Relaxed surfaces of GdBi15Te15SSe16 (P1)

Miller indices refer to the conventional cell with roughly a = 11.1 Å, b = 12.2 Å, c = 13.1 Å, alpha = 73.5°, beta = 68.8°, gamma = 100.3°. A slab's termination, or an adsorbate's site, needn't be the most stable one. Unless it was free, the lattice is the bulk crystal's, which may come from another functional.

A (1-20) slab (30 Bi, 2 Gd, 2 S, 32 Se and 30 Te atoms, net moment 14 μB), relaxed in r2SCAN+rVV10 with the first 48 atoms held:
96
Lattice="13.1483 0 0 1.7047 20.2611 0 0 0 24.2323" pbc="T T F"
S 4.061 10.024 10.615
Se 7.361 16.706 10.611
Te 14.494 17.736 10.695
Se 10.843 19.263 10.71
Se 12.634 1.553 10.788
Te 6.575 2.453 10.826
Se 2.985 4.247 10.788
Te 10.061 5.028 10.772
Se 6.425 6.679 10.773
Se 9.887 9.203 10.836
Se 13.493 11.729 10.804
Te 7.457 12.691 10.769
Se 3.84 14.193 10.791
Te 10.948 15.197 10.795
Bi 4.507 17.021 10.814
Bi 7.87 19.467 10.807
Te 4.795 20.2 10.771
Bi 9.638 1.837 10.904
Bi 13.174 4.379 10.923
Bi 3.583 7.062 10.91
Te 13.462 7.576 10.866
Bi 6.86 9.585 10.878
Bi 10.56 12.08 10.931
Bi 14.047 14.618 10.897
Gd 11.304 8.064 13.302
Bi 1.744 10.534 13.608
Bi 0.894 0.439 13.714
Bi 4.421 2.931 13.713
Bi 7.895 5.351 13.699
Se 8.429 8.23 13.724
Te 4.814 9.909 13.724
Se 11.932 10.834 13.72
Bi 5.232 13.078 13.688
Bi 8.681 15.732 13.661
Bi 12.226 18.18 13.666
Se 11.07 0.774 13.795
Se 1.479 3.291 13.826
Te 10.998 4.9 13.775
Se 4.958 5.785 13.8
Te 1.303 7.422 13.807
Te 8.341 12.543 13.836
Se 2.283 13.401 13.811
Se 5.762 15.96 13.821
Te 2.141 17.563 13.815
Se 9.239 18.553 13.798
Te 11.793 15.049 13.897
Te 5.619 20.061 13.861
Te 7.506 2.196 13.999
Gd 7.35 16.758 7.999
Bi 12.722 1.539 8.147
Bi 6.558 6.614 8.134
Te 7.031 13.509 8.133
Se 4.506 16.945 8.081
Te 14.055 18.631 8.125
Bi 10.994 19.181 8.08
Se 7.943 19.531 8.08
Te 2.671 0.936 8.23
Se 9.752 1.86 8.209
Bi 3.079 4.112 8.152
Se 13.245 4.433 8.225
Te 9.615 5.973 8.212
Se 3.553 7.002 8.209
Bi 10.08 9.115 8.185
Se 7.077 9.491 8.193
Bi 13.589 11.638 8.18
Se 10.654 12.019 8.223
Bi 3.97 13.961 8.168
Se 14.13 14.501 8.207
Te 10.498 16.068 8.162
Te 6.15 3.44 8.282
Te 13.082 8.473 8.275
Te 3.541 10.84 8.393
S 8.032 1.265 16.173
Se 11.303 7.983 16.202
Te 5.293 9.054 16.289
Se 1.673 10.537 16.295
Se 0.693 0.463 16.405
Bi 10.865 0.876 16.41
Se 4.303 2.99 16.404
Te 11.398 4.024 16.358
Se 7.818 5.46 16.382
Bi 4.806 5.93 16.43
Te 1.733 6.51 16.383
Bi 8.448 8.304 16.36
Bi 11.799 10.744 16.353
Te 8.756 11.515 16.353
Se 5.161 13.102 16.374
Bi 2.108 13.425 16.437
Te 12.21 14.037 16.412
Se 8.65 15.767 16.37
Te 2.558 16.616 16.369
Se 12.127 18.217 16.354
Bi 9.165 18.626 16.43
Te 6.053 19.189 16.432
Bi 1.341 3.345 16.46
Bi 5.636 15.992 16.457

A (1-20) slab (30 Bi, 2 Gd, 2 S, 32 Se and 30 Te atoms, net moment 14 μB), relaxed in r2SCAN+rVV10 with the first 48 atoms held:
96
Lattice="13.1483 0 0 1.7047 20.2611 0 0 0 29.4318" pbc="T T F"
Gd 7.761 10.803 12.889
Bi 11.349 13.273 13.196
Bi 5.138 18.471 13.249
Bi 6.979 0.658 13.254
Bi 10.5 3.178 13.302
Bi 0.878 5.67 13.301
Bi 4.352 8.09 13.287
Se 4.886 10.97 13.312
Te 1.271 12.648 13.311
Se 8.389 13.574 13.308
Bi 1.689 15.817 13.276
Te 10.041 0.041 13.403
Se 3.991 1.031 13.386
Te 0.371 2.539 13.448
Se 7.527 3.513 13.383
Se 11.085 6.03 13.414
Te 7.455 7.639 13.363
Se 1.415 8.524 13.388
Te 10.908 10.161 13.395
Te 4.798 15.283 13.424
Se 11.888 16.141 13.399
Se 2.219 18.699 13.409
Te 8.25 17.788 13.485
Te 3.963 4.935 13.587
S 4.469 4.002 15.815
Se 7.768 10.684 15.811
Te 1.753 11.714 15.894
Se 11.251 13.241 15.91
Se 6.832 0.658 15.973
Se 10.294 3.181 16.035
Se 0.752 5.707 16.004
Te 7.864 6.669 15.968
Se 4.247 8.171 15.99
Te 11.355 9.175 15.994
Bi 4.915 10.999 16.014
Bi 8.277 13.445 16.007
Te 5.202 14.179 15.97
Se 1.597 15.792 15.987
Te 8.687 16.693 16.026
Se 5.097 18.486 15.987
Te 12.173 19.267 15.972
Bi 3.991 1.041 16.11
Te 0.721 1.554 16.066
Bi 7.268 3.563 16.078
Bi 10.968 6.059 16.13
Bi 1.306 8.597 16.096
Bi 11.75 16.076 16.104
Bi 2.137 18.618 16.123
Te 7.023 8.789 8.487
Bi 5.845 11.321 8.531
Se 6.752 12.404 10.592
Te 8.599 8.695 10.704
Gd 11.664 1.9 18.498
Se 8.795 2.061 18.82
Bi 2.137 4.332 18.846
Se 12.319 4.685 18.847
Bi 5.74 6.798 18.825
Bi 9.132 9.466 18.784
Bi 12.851 12.102 18.816
Bi 6.274 17.075 18.845
Se 2.689 7.185 18.903
Se 6.176 9.728 18.929
Se 9.581 12.304 18.876
Se 13.305 14.912 18.928
Se 3.48 17.171 18.944
Bi 10.03 19.311 18.915
Se 6.952 19.764 18.916
Te 1.688 1.187 19.038
Te 5.202 3.678 18.961
Te 13.064 18.983 19.017
Te 8.754 6.246 19.09
Te 12.241 8.904 19.066
Te 2.667 11.655 19.092
Te 9.556 16.259 19.134
Se 11.688 1.82 21.385
Bi 12.727 15.136 21.442
S 10.135 15.46 21.355
Bi 8.884 2.201 21.46
Te 5.662 2.783 21.511
Se 2.06 4.347 21.527
Bi 12.204 4.597 21.495
Bi 2.405 7.265 21.526
Se 9.087 9.522 21.538
Te 2.951 10.394 21.533
Bi 9.752 12.232 21.496
Se 6.34 17 21.546
Bi 3.493 17.625 21.511
Te 2.1 0.309 21.629
Se 5.6 6.892 21.585
Te 12.585 7.859 21.596
Bi 5.976 9.558 21.56
Se 12.444 12.01 21.56
Te 13.443 18.132 21.6
Se 9.875 19.491 21.594
Bi 7.045 19.943 21.574
Te 9.157 5.317 21.684

A (100) slab (30 Bi, 2 Gd, 2 S, 32 Se and 30 Te atoms, net moment 12 μB), relaxed in r2SCAN+rVV10 with the first 48 atoms held:
96
Lattice="12.0837 0 0 3.8552 12.5705 0 0 0 33.7305" pbc="T T F"
Se 3.884 7.184 12.626
Se 8.042 0.937 12.665
Te 12.522 4.9 12.682
Te 8.389 11.227 12.651
Bi 4.94 9.914 12.81
Bi 9.096 3.685 13.063
Bi 5.478 1.608 13.237
Bi 13.442 7.874 13.349
Se 14.465 10.656 13.445
Te 1.933 0.338 13.53
Te 10.037 6.642 13.519
Se 6.536 4.361 13.625
Se 3.453 3.678 15.11
Te 7.957 7.708 15.079
Se 11.418 10.015 15.094
Te 12.034 1.403 15.196
Bi 8.613 0.2 15.417
Bi 4.506 6.439 15.395
Bi 8.855 10.679 15.71
Bi 12.999 4.311 15.814
Te 5.401 9.417 15.949
Se 6.057 0.852 16.022
Se 14.05 7.122 16.062
Te 9.419 3.18 16.199
Se 10.975 6.43 17.532
Se 3.093 0.127 17.582
S 7.709 4.233 17.633
Te 3.405 10.452 17.626
Bi 4.134 2.905 17.847
Bi 11.998 9.226 17.838
Bi 8.385 6.953 18.122
Bi 0.584 0.781 18.347
Se 1.592 3.581 18.522
Te 5.069 5.83 18.482
Se 9.398 9.808 18.484
Te 12.892 12.11 18.494
Se 10.498 2.878 19.943
Te 3.023 6.961 20.001
Te 6.932 0.551 20.071
Se 6.509 9.169 20.113
Gd 7.781 11.786 20.174
Bi 11.581 5.67 20.274
Bi 7.966 3.654 20.58
Bi 4.001 9.968 20.725
Te 4.525 2.324 20.918
Se 9.013 6.305 20.92
Te 12.481 8.598 20.909
Se 1.242 0.046 20.983
Se 0.888 1.474 7.744
Te 5.666 5.606 7.709
Se 9.203 7.974 7.762
Te 6.825 1.306 7.912
S 8.845 0.102 8.349
Bi 2.106 4.417 8.419
Bi 10.004 10.606 8.394
Te 3.348 7.09 8.485
Bi 10.601 2.416 8.627
Bi 6.65 8.607 8.594
Se 7.471 11.31 8.573
Se 11.643 5.12 8.658
Te 5.248 2.135 10.085
Te 12.961 8.382 10.133
Se 4.277 10.648 10.058
Bi 1.631 0.652 10.323
Se 8.64 4.419 10.279
Gd 10.019 6.981 10.332
Bi 6.053 5.15 10.691
Bi 13.792 11.375 10.857
Se 11.214 1.548 11.148
Se 7.241 7.851 11.094
Te 10.588 10.02 11.25
Te 2.564 3.708 11.252
Te 2.333 3.521 22.435
Te 10.301 9.776 22.4
Se 13.734 11.965 22.44
Se 5.852 5.706 22.481
Bi 11.182 2.116 22.657
Bi 7.098 8.504 22.895
Bi 3.31 6.599 23.159
Bi 7.351 0.362 23.257
Se 8.583 2.9 23.335
Te 11.904 5.077 23.379
Te 7.854 11.434 23.393
Se 4.498 9.159 23.526
Bi 6.374 4.859 25.024
Se 13.434 8.503 25.023
Bi 14.324 11.183 24.986
Se 5.466 2.182 25.083
Bi 2.929 2.925 25.278
Bi 10.908 9.211 25.265
Te 10.019 6.276 25.444
Te 5.823 12.567 25.359
Te 11.707 1.529 25.7
Se 3.936 5.708 25.819
Se 11.889 12.03 25.84
Te 7.635 7.731 25.868

A (101) slab (30 Bi, 2 Gd, 2 S, 32 Se and 30 Te atoms, net moment 14 μB), relaxed in r2SCAN+rVV10 with the first 59 atoms held:
96
Lattice="12.0837 0 0 5.9229 12.5605 0 0 0 36.3602" pbc="T T F"
Te 6.361 5.334 12.601
Se 12.459 4.26 12.765
Gd 15.772 8.492 12.802
Bi 12.429 10.896 12.894
Se 9.376 2.672 13.152
Te 3.258 1.51 13.439
Te 6.694 9.403 13.785
Se 13.088 8.375 13.956
Bi 6.838 2.514 14.086
Bi 10.057 0.047 14.248
Se 9.807 6.797 14.357
Te 3.877 5.761 14.486
S 1.548 1.04 15.155
Se 13.438 12.499 15.197
Bi 7.281 6.659 15.346
Bi 10.429 4.165 15.493
Se 10.26 10.948 15.529
Te 16.371 9.841 15.7
Te 13.88 5.201 16.291
Se 7.889 4.066 16.443
Bi 7.728 10.932 16.533
Bi 10.863 8.349 16.61
Se 4.814 2.485 16.813
Te 10.992 1.367 16.934
Te 14.311 9.29 17.539
Bi 2.224 2.347 17.59
Se 8.304 8.313 17.585
Bi 11.343 12.424 17.923
Se 5.258 6.623 18.108
Te 11.324 5.581 18.171
Te 8.946 0.88 18.764
Se 8.775 12.313 18.821
Bi 14.778 6.552 19.011
Bi 5.837 3.982 19.194
Se 5.736 10.696 19.335
Te 11.711 9.646 19.403
Te 9.328 4.91 20.023
Se 3.237 3.838 20.052
Bi 15.256 10.665 20.216
Bi 6.307 8.081 20.467
Te 6.32 1.185 20.611
Se 12.432 2.164 20.563
Te 9.728 9.002 21.273
Se 15.835 8.012 21.354
Bi 9.924 2.181 21.57
Bi 6.79 12.091 21.736
Se 12.872 6.34 21.756
Te 6.731 5.26 21.862
Te 4.294 0.584 22.451
Se 16.314 12.071 22.615
Gd 13.704 3.742 22.652
Bi 10.362 6.146 22.743
Se 13.232 10.483 23.002
Te 7.113 9.32 23.288
Te 4.626 4.653 23.634
Se 11.02 3.625 23.805
Bi 10.693 10.325 23.936
Bi 13.912 7.858 24.097
Se 7.739 2.047 24.206
Te 9.723 1.362 8.136
Se 7.251 11.506 8.299
Te 10.473 5.555 9.284
Se 1.752 2.872 9.465
Bi 7.842 8.969 9.465
Te 7.636 2.526 9.56
Bi 16.907 11.366 9.558
Te 7.824 5.805 10.071
Se 5.299 8.574 10.187
Te 11.473 9.702 10.181
Bi 11.282 2.829 10.524
Bi 2.512 0.397 10.641
Se 14.428 6.928 10.657
Te 5.9 1.159 11.347
Se 12.095 0.101 11.691
Bi 11.931 7.07 11.721
Bi 2.864 4.363 11.841
Se 14.94 11.093 11.917
Te 9.023 9.881 11.959
Te 1.858 1.074 24.452
S 5.162 8.849 24.724
Se 11.348 7.759 25.065
Bi 5.212 1.869 25.201
Se 8.04 6.364 25.252
Bi 14.151 11.654 25.419
Te 11.361 0.39 25.542
Te 14.318 5.077 25.523
Bi 8.769 3.516 26.204
Bi 5.449 6.027 26.245
Se 11.665 11.885 26.39
Se 8.393 10.307 26.548
Te 14.595 9.134 26.917
Bi 5.588 10.028 27.005
Se 6.277 3.579 27.425
Bi 8.804 7.865 27.414
Te 9.987 1.14 27.839
Se 6.308 7.688 28.508

A (1-10) slab (30 Bi, 2 Gd, 2 S, 32 Se and 30 Te atoms, net moment 14 μB), relaxed in r2SCAN+rVV10 with the first 54 atoms held:
96
Lattice="13.1483 0 0 5.655 12.7962 0 0 0 34.4248" pbc="T T F"
Bi 7.268 7.506 12.283
Se 10.294 7.144 12.412
Te 6.545 0.944 12.6
Te 13.869 5.695 13.153
Se 15.839 12.222 13.245
Bi 5.639 11.877 13.276
Bi 3.991 5.253 13.418
Se 6.832 4.849 13.462
Te 8.749 11.462 13.644
Te 10.468 3.364 14.186
Bi 15.3 9.556 14.32
Se 12.339 9.876 14.289
Se 3.392 2.669 14.542
Bi 13.581 2.847 14.606
Te 5.221 9.045 14.698
Gd 11.711 7.202 15.128
Te 6.982 1.074 15.363
Se 8.836 7.537 15.434
Se 13.041 0.248 15.724
Bi 10.045 0.554 15.704
Te 14.859 6.847 15.864
Te 9.152 11.586 16.416
Se 5.365 5.373 16.575
Bi 8.302 4.938 16.675
Se 15.201 10.717 16.773
Bi 12.227 10.943 16.771
Te 11.405 4.566 16.94
Te 5.703 9.339 17.428
Bi 4.828 2.769 17.749
Se 1.887 3.143 17.692
Se 11.719 8.376 17.805
Bi 8.865 8.748 17.85
Te 7.913 2.234 18.328
Te 15.305 7.1 18.632
Bi 1.302 0.53 18.842
Se 11.477 0.867 18.768
Bi 5.256 6.625 18.977
Se 8.198 6.196 19.069
Te 4.322 0.02 19.254
Te 11.814 4.837 19.707
Bi 16.584 11.041 19.904
Se 13.596 11.434 19.859
Bi 14.918 4.359 20.121
Se 4.703 3.988 20.161
Te 6.498 10.551 20.308
S 8.419 2.373 20.739
Bi 13.039 8.838 20.974
Se 10.12 9.114 21.017
Bi 11.218 2.094 21.168
Se 1.096 1.731 21.298
Te 16.15 8.328 21.485
Te 4.671 0.283 22.038
Se 6.641 6.81 22.13
Bi 9.589 6.465 22.161
Se 14.504 10.77 7.694
Te 7.479 10.013 8.057
Bi 4.517 10.08 8.114
Se 11.071 8.583 8.781
Bi 13.914 8.251 8.895
Te 3.963 7.492 9.503
Se 7.484 6.287 9.883
Te 11.37 12.618 9.912
Bi 10.522 5.92 10.08
Se 17.461 11.717 10.142
Bi 14.657 11.881 10.116
Te 13.511 5.442 10.411
Te 7.848 10.227 10.762
Bi 6.954 3.738 11.038
Se 3.96 4.061 10.974
Bi 10.88 9.909 11.157
Se 13.972 9.459 11.271
Te 10.022 3.097 11.443
S 4.455 7.833 11.837
Bi 3.47 1.448 12.124
Se 13.649 1.711 12.136
Se 16.454 12.242 22.35
Bi 13.621 12.6 22.283
Te 12.716 6.024 22.561
Se 3.175 4.546 23.077
Te 6.936 10.854 23.052
Bi 6.123 4.056 23.273
Se 13.021 10.043 23.428
Bi 10.014 10.169 23.46
Te 9.197 3.621 23.584
Gd 2.501 1.935 23.898
Se 12.794 1.954 24.222
Te 16.564 8.538 24.202
Bi 6.416 7.954 24.482
Se 9.532 7.624 24.597
Te 5.513 1.36 24.693
Te 13.126 6.201 25.282
Bi 3.094 5.419 25.585
Se 6.042 5.293 25.674
Bi 12.636 3.442 26.331
Te 9.626 3.756 26.261
Se 2.563 2.905 26.561
